Relaxed structures from a DFT study of a kink in the step along [001] on the (110) surface of Mo (Im-3m); unreconstructed, from the vicinal (10 5 -1) surface with kinks 7.8 Å apart and terraces 6.6 Å wide

They can include metastable forms, forms that only their symmetry keeps from distorting, and reference structures, such as a clean host or a free molecule. Many lattices were held, and may come from another functional.

A slab (17 Mo atoms), relaxed in PBEsol:
17
Lattice="3.128 0 0 0 6.9944 0 0 0 23.2" pbc="T T F"
Mo 0 4.28 6.222
Mo 1.564 6.249 6.766
Mo 0 1.348 7.423
Mo 1.564 3.486 8.078
Mo 0 5.618 8.819
Mo 1.564 0.718 9.482
Mo 0 2.814 10.2
Mo 1.564 4.908 10.915
Mo 0 0 11.6
Mo 1.564 2.087 12.285
Mo 0 4.18 13
Mo 1.564 6.276 13.718
Mo 0 1.377 14.381
Mo 1.564 3.509 15.122
Mo 0 5.646 15.777
Mo 1.564 0.745 16.434
Mo 0 2.714 16.978

A slab (42 Mo atoms), relaxed in PBEsol:
42
Lattice="8.1268 0 0 1.806 6.7573 0 0 0 23.4" pbc="T T F"
Mo 2.125 3.853 6.227
Mo 7.24 4.732 6.458
Mo 4.185 5.375 6.694
Mo 9.31 6.152 6.88
Mo 4.522 0.203 7.151
Mo 1.514 0.972 7.404
Mo 6.602 1.79 7.707
Mo 3.6 2.65 7.913
Mo 8.735 3.461 8.173
Mo 5.722 4.257 8.475
Mo 2.719 5.079 8.801
Mo 7.843 5.88 9.079
Mo 4.83 6.684 9.326
Mo 8.131 0.746 9.584
Mo 5.128 1.546 9.875
Mo 2.12 2.341 10.152
Mo 7.232 3.154 10.463
Mo 4.225 3.949 10.729
Mo 9.341 4.757 11.016
Mo 6.326 5.555 11.289
Mo 3.315 6.358 11.569
Mo 6.618 0.399 11.831
Mo 3.607 1.202 12.111
Mo 0.592 2 12.384
Mo 5.708 2.808 12.671
Mo 2.701 3.603 12.937
Mo 7.812 4.416 13.248
Mo 4.804 5.211 13.525
Mo 1.802 6.011 13.816
Mo 5.102 0.073 14.074
Mo 2.09 0.877 14.321
Mo 7.214 1.678 14.599
Mo 4.211 2.501 14.925
Mo 1.198 3.296 15.227
Mo 6.333 4.107 15.487
Mo 3.33 4.967 15.693
Mo 8.419 5.785 15.996
Mo 5.411 6.555 16.249
Mo 0.623 0.605 16.52
Mo 5.748 1.383 16.706
Mo 2.692 2.026 16.942
Mo 7.808 2.904 17.173

A slab (13 Mo atoms), relaxed in PBEsol:
13
Lattice="3.128 0 0 0 6.9944 0 0 0 20.4" pbc="T T F"
Mo 0 1.486 6.214
Mo 1.564 3.438 6.768
Mo 0 5.558 7.405
Mo 1.564 0.687 8.085
Mo 0 2.813 8.827
Mo 1.564 4.91 9.477
Mo 0 0 10.2
Mo 1.564 2.085 10.923
Mo 0 4.181 11.573
Mo 1.564 6.307 12.315
Mo 0 1.436 12.995
Mo 1.564 3.556 13.632
Mo 0 5.508 14.186

A slab (32 Mo atoms), relaxed in PBEsol:
32
Lattice="8.1268 0 0 1.806 6.7573 0 0 0 20.6" pbc="T T F"
Mo 1.523 1.122 6.219
Mo 6.626 1.985 6.454
Mo 3.575 2.624 6.681
Mo 8.699 3.414 6.877
Mo 5.715 4.22 7.149
Mo 2.705 4.991 7.39
Mo 7.796 5.833 7.699
Mo 4.803 6.679 7.906
Mo 8.137 0.727 8.179
Mo 5.124 1.517 8.478
Mo 2.118 2.337 8.8
Mo 7.24 3.138 9.072
Mo 4.226 3.943 9.32
Mo 9.334 4.762 9.572
Mo 6.324 5.565 9.869
Mo 3.32 6.355 10.137
Mo 6.613 0.402 10.463
Mo 3.609 1.193 10.731
Mo 0.599 1.995 11.028
Mo 5.706 2.814 11.28
Mo 2.692 3.62 11.528
Mo 7.814 4.42 11.8
Mo 4.809 5.241 12.122
Mo 1.796 6.03 12.421
Mo 5.13 0.079 12.694
Mo 2.137 0.924 12.901
Mo 7.228 1.766 13.21
Mo 4.218 2.537 13.451
Mo 1.233 3.344 13.723
Mo 6.357 4.133 13.919
Mo 3.306 4.772 14.146
Mo 8.41 5.635 14.381
